Relaxed structures: R-3m RbLuS2(0001) on F-43m GaP(111)B

4 cells of RbLuS2(0001) on 4 of GaP(111)B, with [2-1-10] along [10-1]; the film is strained by −2.7% and −2.7% in the plane and +1.9% along its normal. The learned potential PET-MAD placed the film on the substrate, for up to three pairs of terminations. DFT then relaxed up to 6 Å on each side of the interface, with the rest of the substrate held and the rest of the film rigid, and the same atoms of each slab alone.

The interface (32 Ga, 12 Lu, 32 P, 12 Rb and 24 S atoms), relaxed in r2SCAN+rVV10:
112
Lattice="7.6854 0 0 -3.8427 6.6558 0 0 0 61.44" pbc="T T F"
Ga 1.921 1.27 6.963
Ga 0.139 4.359 6.961
Ga 3.709 4.362 6.961
P -0.211 2.099 7.064
P 4.053 2.099 7.063
P -1.918 5.549 7.132
P 1.922 5.79 7.065
Ga -0.006 2.216 9.454
Ga 3.852 2.216 9.455
Ga -1.919 5.549 9.543
Ga 1.924 5.557 9.456
P 3.851 0.005 10.281
P 7.681 0.006 10.281
P 1.923 3.329 10.269
P 5.765 3.322 10.281
Ga 0 0 12.624
Ga 3.843 0 12.624
Ga -1.921 3.328 12.624
Ga 1.921 3.328 12.624
P 1.921 1.109 13.409
P 5.764 1.109 13.409
P 0 4.437 13.409
P 3.843 4.437 13.409
Ga 1.921 1.109 15.762
Ga 5.764 1.109 15.762
Ga 0 4.437 15.762
Ga 3.843 4.437 15.762
P 0 2.219 16.546
P 3.843 2.219 16.546
P -1.921 5.546 16.546
P 1.921 5.546 16.546
Ga 0 2.219 18.899
Ga 3.843 2.219 18.899
Ga -1.921 5.546 18.899
Ga 1.921 5.546 18.899
P 0 0 19.684
P 3.843 0 19.684
P -1.921 3.328 19.684
P 1.921 3.328 19.684
Ga 0 0 22.037
Ga 3.843 0 22.037
Ga -1.921 3.328 22.037
Ga 1.921 3.328 22.037
P 1.921 1.109 22.822
P 5.764 1.109 22.822
P 0 4.437 22.822
P 3.843 4.437 22.822
Ga 1.921 1.108 25.169
Ga 5.764 1.087 25.187
Ga 0.018 4.446 25.186
Ga 3.826 4.445 25.186
P 0 2.217 25.91
P 3.842 2.217 25.916
P -1.921 5.545 25.916
P 1.923 5.544 26.093
Ga -0.084 2.265 28.247
Ga 3.915 2.267 28.256
Ga -1.929 5.455 28.256
Ga 1.941 5.533 28.558
P 0.1 0.06 29.139
P 3.749 0.051 29.122
P 1.917 3.208 29.14
P 5.753 3.331 29.21
Ga 1.921 1.107 30.589
Rb 5.73 1.114 31.802
Rb -0.03 4.451 31.802
S -0.034 2.227 34.01
S 3.752 2.234 33.982
S -1.991 5.598 33.983
S 1.871 5.564 34.042
Lu 5.69 3.358 35.429
Lu 3.773 0.028 35.463
Lu 7.635 0.015 35.465
Lu 1.872 3.346 35.465
S 1.86 1.132 36.975
S 5.704 1.145 36.951
S -0.072 4.452 36.951
S 3.793 4.454 36.96
Rb -0.06 2.241 39.328
Rb 3.783 2.241 39.328
Rb -1.982 5.569 39.328
Rb 1.861 5.569 39.328
S 3.783 0.021 41.72
S 7.625 0.021 41.72
S 1.861 3.349 41.72
S 5.704 3.349 41.72
Lu 1.861 1.132 43.203
Lu 5.703 1.132 43.203
Lu -0.061 4.46 43.203
Lu 3.782 4.46 43.203
S -0.061 2.241 44.684
S 3.782 2.241 44.684
S -1.982 5.569 44.684
S 1.861 5.569 44.684
Rb 3.783 0.022 47.074
Rb 7.625 0.022 47.074
Rb 1.861 3.35 47.074
Rb 5.704 3.35 47.074
S 1.865 1.127 49.404
S 5.7 1.131 49.41
S -0.064 4.459 49.41
S 3.786 4.454 49.404
Lu -0.047 2.228 50.905
Lu 3.771 2.243 50.909
Lu -1.993 5.571 50.909
Lu 1.874 5.556 50.905
S 3.771 0.026 52.394
S 7.637 0.014 52.394
S 1.873 3.342 52.394
S 5.692 3.354 52.394
Rb 5.716 1.124 54.494
Rb -0.048 4.452 54.494

The strained slab of R-3m RbLuS2(0001) alone (12 Lu, 12 Rb and 24 S atoms), relaxed in r2SCAN+rVV10:
48
Lattice="7.6854 0 0 -3.8427 6.6558 0 0 0 35.84" pbc="T T F"
Rb 5.695 1.131 6.668
Rb -0.069 4.458 6.668
S -0.054 2.231 8.718
S 3.764 2.246 8.709
S -2 5.574 8.709
S 1.868 5.559 8.718
Lu 3.761 0.029 10.194
Lu 7.636 0.01 10.195
Lu 1.872 3.338 10.195
Lu 5.682 3.357 10.194
S 1.851 1.131 11.678
S 5.703 1.127 11.667
S -0.061 4.455 11.667
S 3.772 4.459 11.678
Rb -0.065 2.239 14.049
Rb 3.778 2.239 14.049
Rb -1.986 5.566 14.049
Rb 1.857 5.566 14.049
S 3.778 0.018 16.442
S 7.621 0.018 16.442
S 1.857 3.346 16.442
S 5.699 3.346 16.442
Lu 1.856 1.129 17.924
Lu 5.699 1.129 17.924
Lu -0.065 4.457 17.924
Lu 3.778 4.457 17.924
S -0.065 2.239 19.406
S 3.778 2.239 19.406
S -1.987 5.566 19.406
S 1.856 5.566 19.406
Rb 3.778 0.02 21.795
Rb 7.621 0.02 21.795
Rb 1.857 3.348 21.795
Rb 5.699 3.348 21.795
S 1.86 1.124 24.126
S 5.696 1.129 24.131
S -0.068 4.457 24.131
S 3.782 4.452 24.126
Lu -0.052 2.226 25.627
Lu 3.766 2.24 25.63
Lu -1.998 5.568 25.63
Lu 1.87 5.554 25.627
S 3.766 0.023 27.115
S 7.632 0.012 27.115
S 1.868 3.34 27.115
S 5.688 3.351 27.115
Rb 5.711 1.122 29.215
Rb -0.053 4.45 29.215

The interface (32 Ga, 12 Lu, 32 P, 12 Rb and 24 S atoms), relaxed in r2SCAN+rVV10:
112
Lattice="7.6854 0 0 -3.8427 6.6558 0 0 0 64" pbc="T T F"
P 3.844 4.443 6.933
Ga 3.846 2.469 8.448
Ga -2.137 5.426 8.455
Ga 2.137 5.429 8.453
P 3.84 0.002 8.919
Ga 0.003 2.227 9.248
P 1.94 3.34 9.542
P 5.75 3.339 9.545
P 3.843 6.647 9.542
Ga 3.841 0.005 11.467
Ga -0.001 0.017 11.878
Ga -1.903 3.321 11.88
Ga 1.908 3.322 11.88
P 1.972 1.081 12.538
P 5.71 1.078 12.538
P 0.001 4.501 12.538
P 3.844 4.438 12.583
Ga 1.921 1.109 14.903
Ga 5.764 1.109 14.903
Ga 0 4.437 14.903
Ga 3.843 4.437 14.903
P 0 2.219 15.688
P 3.843 2.219 15.688
P -1.921 5.546 15.688
P 1.921 5.546 15.688
Ga 0 2.219 18.041
Ga 3.843 2.219 18.041
Ga -1.921 5.546 18.041
Ga 1.921 5.546 18.041
P 0 0 18.825
P 3.843 0 18.825
P -1.921 3.328 18.825
P 1.921 3.328 18.825
Ga 0 0 21.178
Ga 3.843 0 21.178
Ga -1.921 3.328 21.178
Ga 1.921 3.328 21.178
P 1.921 1.109 21.963
P 5.764 1.109 21.963
P 0 4.437 21.963
P 3.843 4.437 21.963
Ga 1.921 1.109 24.316
Ga 5.764 1.109 24.316
Ga 0 4.437 24.316
Ga 3.843 4.437 24.316
P 0 2.219 25.101
P 3.843 2.219 25.101
P -1.921 5.546 25.101
P 1.921 5.546 25.101
Ga 0.005 2.198 27.458
Ga 3.846 2.216 27.457
Ga -1.935 5.553 27.457
Ga 1.941 5.551 27.458
P -1.902 3.334 28.24
P 0.004 6.635 28.239
P -3.84 6.653 28.238
P 1.911 3.333 28.253
Ga 3.858 0.434 30.535
Ga 5.394 3.095 30.535
Ga 7.682 0 30.585
Ga 2.296 3.109 30.558
P 1.88 1.071 31.561
P 5.818 1.077 31.579
P 3.854 4.489 31.561
Rb 3.873 2.196 34.368
Rb -1.87 5.512 34.377
S -1.866 3.292 36.661
S 1.971 3.294 36.666
S -3.787 6.618 36.66
S 0.054 6.618 36.661
Lu 1.966 1.079 38.111
Lu 5.83 1.066 38.093
Lu 0.064 4.395 38.1
Lu 3.887 4.406 38.111
S 0.048 2.184 39.62
S 3.903 2.178 39.617
S -1.863 5.508 39.619
S 1.971 5.514 39.62
Rb -1.867 3.291 41.984
Rb 1.976 3.291 41.984
Rb -3.788 6.619 41.984
Rb 0.055 6.619 41.984
S 1.976 1.071 44.376
S 5.819 1.071 44.376
S 0.055 4.399 44.376
S 3.898 4.399 44.376
Lu 0.054 2.182 45.858
Lu 3.897 2.182 45.858
Lu -1.867 5.51 45.858
Lu 1.976 5.51 45.858
S -1.867 3.291 47.34
S 1.976 3.291 47.34
S -3.788 6.619 47.34
S 0.054 6.619 47.34
Rb 1.976 1.073 49.73
Rb 5.819 1.073 49.73
Rb 0.055 4.4 49.73
Rb 3.898 4.4 49.73
S 0.059 2.176 52.06
S 3.894 2.181 52.066
S -1.87 5.509 52.066
S 1.98 5.504 52.06
Lu -1.853 3.278 53.561
Lu 1.965 3.293 53.565
Lu -3.799 6.621 53.565
Lu 0.068 6.606 53.561
S 1.965 1.076 55.049
S 5.83 1.064 55.05
S 0.066 4.392 55.05
S 3.886 4.404 55.049
Rb 3.909 2.174 57.15
Rb -1.855 5.502 57.15
